Relaxed structures: Fm-3m SrS(100) on R-3m RbLaO2(10-14)

8 cells of SrS(100) on 5 of RbLaO2(10-14), with [011] along [3-2-1-1]; the film is strained by +2.1% and −2.3% in the plane and +0.3% along its normal. The learned potential PET-MAD placed the film on the substrate, for up to three pairs of terminations. DFT then relaxed up to 6 Å on each side of the interface, with the rest of the substrate held and the rest of the film rigid, and the same atoms of each slab alone.

The interface (35 La, 70 O, 35 Rb, 48 S and 48 Sr atoms), relaxed in r2SCAN+rVV10:
236
Lattice="3.7224 7.7844 0 -14.8894 7.7844 0 0 0 48" pbc="T T F"
Rb -7.441 4.903 6.666
Rb -3.719 4.903 6.666
Rb 0.004 4.903 6.666
Rb -11.164 12.687 6.666
Rb -7.441 12.687 6.666
O -13.03 7.276 6.868
O -9.307 7.276 6.868
O -5.585 7.276 6.868
O -1.862 7.276 6.868
O 1.86 7.276 6.868
La -0.002 0.943 6.983
La -11.169 8.727 6.983
La -7.446 8.727 6.983
La -3.724 8.727 6.983
La -0.002 8.727 6.983
O -1.861 2.611 7.166
O -13.028 10.395 7.166
O -9.306 10.395 7.166
O -5.584 10.395 7.166
O -1.861 10.395 7.166
O 0.003 1.218 9.308
O -11.164 9.002 9.308
O -7.442 9.002 9.308
O -3.72 9.002 9.308
O 0.003 9.002 9.308
La -1.864 2.841 9.534
La -13.031 10.625 9.534
La -9.309 10.625 9.534
La -5.586 10.625 9.534
La -1.864 10.625 9.534
Rb -9.303 6.656 9.602
Rb -5.58 6.656 9.602
Rb -1.858 6.656 9.602
Rb 1.865 6.656 9.602
Rb -9.303 14.44 9.602
O -7.444 4.396 9.813
O -3.722 4.396 9.813
O 0 4.396 9.813
O -11.167 12.181 9.813
O -7.445 12.181 9.813
O -5.584 2.97 12.025
O -1.861 2.97 12.025
O -13.028 10.754 12.025
O -9.306 10.754 12.025
O -5.584 10.754 12.025
Rb 0 0.665 12.263
La -7.445 4.557 12.263
La -3.722 4.557 12.263
La 0 4.557 12.263
Rb -11.167 8.449 12.263
Rb -7.445 8.449 12.263
Rb -3.722 8.449 12.263
Rb 0 8.449 12.263
La -11.167 12.341 12.263
La -7.445 12.341 12.263
O -9.306 6.144 12.501
O -5.584 6.144 12.501
O -1.861 6.144 12.501
O 1.861 6.144 12.501
O -9.306 13.928 12.501
O -7.445 4.75 14.713
O -3.722 4.75 14.713
O 0 4.75 14.713
O -11.167 12.534 14.713
O -7.445 12.534 14.713
Rb -1.861 2.445 14.951
La -9.306 6.337 14.951
La -5.584 6.337 14.951
La -1.861 6.337 14.951
La 1.861 6.337 14.951
Rb -13.028 10.229 14.951
Rb -9.306 10.229 14.951
Rb -5.583 10.229 14.951
Rb -1.861 10.229 14.951
La -9.306 14.121 14.951
O 0 0.139 15.189
O -11.167 7.924 15.189
O -7.445 7.923 15.189
O -3.722 7.924 15.189
O 0 7.923 15.189
O -9.306 6.53 17.4
O -5.584 6.53 17.4
O -1.861 6.53 17.4
O 1.861 6.53 17.4
O -9.306 14.314 17.4
La 0 0.332 17.638
Rb -7.445 4.224 17.638
Rb -3.722 4.224 17.638
Rb 0 4.224 17.638
La -11.167 8.117 17.638
La -7.445 8.117 17.638
La -3.722 8.117 17.638
La 0 8.117 17.638
Rb -11.167 12.009 17.638
Rb -7.445 12.009 17.638
O -1.861 1.919 17.876
O -13.028 9.703 17.876
O -9.306 9.703 17.876
O -5.584 9.703 17.876
O -1.861 9.703 17.876
O 0.013 0.494 20.096
O -11.11 8.34 20.125
O -7.514 8.296 20.119
O -3.732 8.277 20.1
O 0.014 8.276 20.063
Rb -1.861 5.984 20.237
La -1.85 2.053 20.329
Rb -5.61 5.947 20.254
La -1.857 9.824 20.336
La -13.023 9.894 20.326
Rb -9.238 13.815 20.315
Rb -9.284 5.99 20.402
Rb 1.821 6.043 20.359
La -5.617 9.843 20.384
La -9.294 9.922 20.371
O -3.705 3.659 20.553
O -0.004 3.702 20.593
O -3.758 11.398 20.648
O -11.169 11.594 20.62
O -7.421 11.499 20.667
O -12.979 10.156 22.611
O -1.815 2.217 22.731
O -1.757 10.007 22.73
O -5.687 9.974 22.771
La -3.69 3.953 22.868
O -5.615 5.244 22.866
O -1.878 5.423 22.893
O -9.395 10.23 22.85
La -11.204 11.812 22.931
La -0.084 3.85 22.953
La -3.64 11.475 23.013
Rb -7.445 7.61 23.141
Rb -3.814 7.721 23.06
Rb -0.01 7.768 23.087
La -7.446 11.726 23.096
O -9.227 13.258 23.056
Rb -14.752 7.761 23.157
Rb -11.094 7.999 23.166
O -9.099 5.216 23.64
O 1.69 5.297 23.594
Sr -8.457 5.233 26.049
Sr 1.132 5.225 26.035
S -1.8 4.113 26.22
S -12.957 9.935 26.179
S -3.654 9.998 26.168
S -5.514 6.159 26.271
S -9.261 8.087 26.272
S 0.051 8.089 26.341
S -7.439 11.864 26.323
Sr -0.9 1.289 26.413
Sr -4.645 3.173 26.409
Sr -12.06 6.985 26.395
Sr -2.681 6.986 26.388
Sr -6.407 9.046 26.37
Sr -10.168 10.906 26.407
S -11.056 13.918 26.356
S -0.872 1.247 29.317
S -4.592 3.183 29.306
Sr -1.776 4.162 29.273
S -8.33 5.125 29.26
S 0.994 5.121 29.262
Sr -5.554 6.101 29.268
S -12.039 7.069 29.31
S -2.74 7.074 29.298
Sr -9.238 8.017 29.286
Sr 0.067 8.015 29.307
S -6.448 9.026 29.301
Sr -12.974 10.013 29.261
Sr -3.672 10.025 29.259
S -10.177 10.948 29.317
Sr -7.374 11.934 29.31
Sr -11.125 13.875 29.304
Sr -0.873 1.233 32.301
Sr -4.595 3.179 32.301
S -1.803 4.152 32.301
Sr -8.317 5.125 32.301
Sr 0.989 5.125 32.301
S -5.525 6.098 32.301
Sr -12.04 7.071 32.301
Sr -2.734 7.071 32.301
S -9.248 8.044 32.301
S 0.058 8.044 32.301
Sr -6.456 9.017 32.301
S -12.97 9.99 32.301
S -3.664 9.99 32.301
Sr -10.178 10.963 32.301
S -7.387 11.936 32.301
S -11.109 13.882 32.301
S -0.873 1.233 35.322
S -4.595 3.179 35.322
Sr -1.803 4.152 35.322
S -8.317 5.125 35.322
S 0.989 5.125 35.322
Sr -5.525 6.098 35.322
S -12.04 7.071 35.322
S -2.734 7.071 35.322
Sr -9.248 8.044 35.322
Sr 0.058 8.044 35.322
S -6.456 9.017 35.322
Sr -12.97 9.99 35.322
Sr -3.664 9.99 35.322
S -10.178 10.963 35.322
Sr -7.387 11.936 35.322
Sr -11.109 13.882 35.322
Sr -0.87 1.236 38.344
Sr -4.592 3.182 38.344
S -1.799 4.155 38.328
Sr -8.315 5.128 38.344
Sr 0.991 5.128 38.344
S -5.522 6.101 38.328
Sr -12.037 7.074 38.344
Sr -2.731 7.074 38.344
S -9.244 8.047 38.328
S 0.062 8.047 38.328
Sr -6.453 9.02 38.344
S -12.966 9.993 38.328
S -3.661 9.993 38.328
Sr -10.176 10.967 38.344
S -7.383 11.939 38.328
S -11.105 13.885 38.328
S -0.87 1.233 41.331
S -4.592 3.179 41.331
Sr -1.801 4.152 41.285
S -8.315 5.125 41.331
S 0.991 5.125 41.331
Sr -5.523 6.098 41.285
S -12.037 7.071 41.331
S -2.731 7.071 41.331
Sr -9.246 8.044 41.285
Sr 0.06 8.044 41.285
S -6.453 9.017 41.331
Sr -12.968 9.991 41.285
Sr -3.662 9.991 41.285
S -10.176 10.963 41.331
Sr -7.384 11.937 41.285
Sr -11.107 13.883 41.285

The strained slab of Fm-3m SrS(100) alone (48 S and 48 Sr atoms), relaxed in r2SCAN+rVV10:
96
Lattice="3.7224 7.7844 0 -14.8894 7.7844 0 0 0 28.8" pbc="T T F"
Sr -0.874 1.23 6.927
Sr -4.596 3.176 6.927
S -1.804 4.149 6.879
Sr -8.317 5.121 6.927
Sr 0.988 5.121 6.926
S -5.527 6.095 6.88
Sr -12.04 7.066 6.925
Sr -2.735 7.069 6.927
S -9.249 8.041 6.878
S 0.057 8.041 6.878
Sr -6.458 9.014 6.925
S -12.972 9.986 6.878
S -3.666 9.987 6.878
Sr -10.181 10.961 6.929
S -7.388 11.934 6.878
S -11.111 13.879 6.878
S -0.876 1.231 9.887
S -4.598 3.177 9.886
Sr -1.806 4.15 9.869
S -8.32 5.123 9.886
S 0.985 5.123 9.888
Sr -5.528 6.096 9.869
S -12.043 7.07 9.886
S -2.737 7.069 9.887
Sr -9.251 8.042 9.868
Sr 0.056 8.042 9.869
S -6.459 9.016 9.886
Sr -12.973 9.989 9.869
Sr -3.667 9.988 9.869
S -10.182 10.962 9.885
Sr -7.389 11.934 9.869
Sr -11.112 13.882 9.869
Sr -0.875 1.23 12.893
Sr -4.597 3.176 12.893
S -1.805 4.149 12.893
Sr -8.319 5.122 12.893
Sr 0.987 5.122 12.893
S -5.527 6.095 12.893
Sr -12.042 7.068 12.893
Sr -2.736 7.068 12.893
S -9.25 8.041 12.893
S 0.056 8.041 12.893
Sr -6.458 9.014 12.893
S -12.972 9.987 12.893
S -3.666 9.987 12.893
Sr -10.18 10.96 12.893
S -7.389 11.933 12.893
S -11.111 13.879 12.893
S -0.875 1.23 15.914
S -4.597 3.176 15.914
Sr -1.805 4.149 15.914
S -8.319 5.122 15.914
S 0.987 5.122 15.914
Sr -5.527 6.095 15.914
S -12.042 7.068 15.914
S -2.736 7.068 15.914
Sr -9.25 8.041 15.914
Sr 0.056 8.041 15.914
S -6.458 9.014 15.914
Sr -12.972 9.987 15.914
Sr -3.666 9.987 15.914
S -10.18 10.96 15.914
Sr -7.389 11.933 15.914
Sr -11.111 13.879 15.914
Sr -0.872 1.233 18.935
Sr -4.594 3.179 18.935
S -1.801 4.152 18.919
Sr -8.316 5.125 18.935
Sr 0.989 5.125 18.935
S -5.524 6.098 18.919
Sr -12.039 7.071 18.935
Sr -2.733 7.071 18.935
S -9.246 8.044 18.919
S 0.06 8.044 18.919
Sr -6.455 9.017 18.935
S -12.968 9.99 18.919
S -3.663 9.99 18.919
Sr -10.178 10.963 18.935
S -7.385 11.936 18.919
S -11.107 13.882 18.919
S -0.872 1.23 21.922
S -4.594 3.176 21.922
Sr -1.803 4.149 21.877
S -8.317 5.122 21.922
S 0.989 5.122 21.922
Sr -5.525 6.095 21.877
S -12.039 7.068 21.922
S -2.733 7.068 21.922
Sr -9.248 8.041 21.877
Sr 0.058 8.041 21.877
S -6.455 9.014 21.922
Sr -12.97 9.988 21.877
Sr -3.664 9.988 21.877
S -10.178 10.96 21.922
Sr -7.387 11.934 21.877
Sr -11.109 13.88 21.877
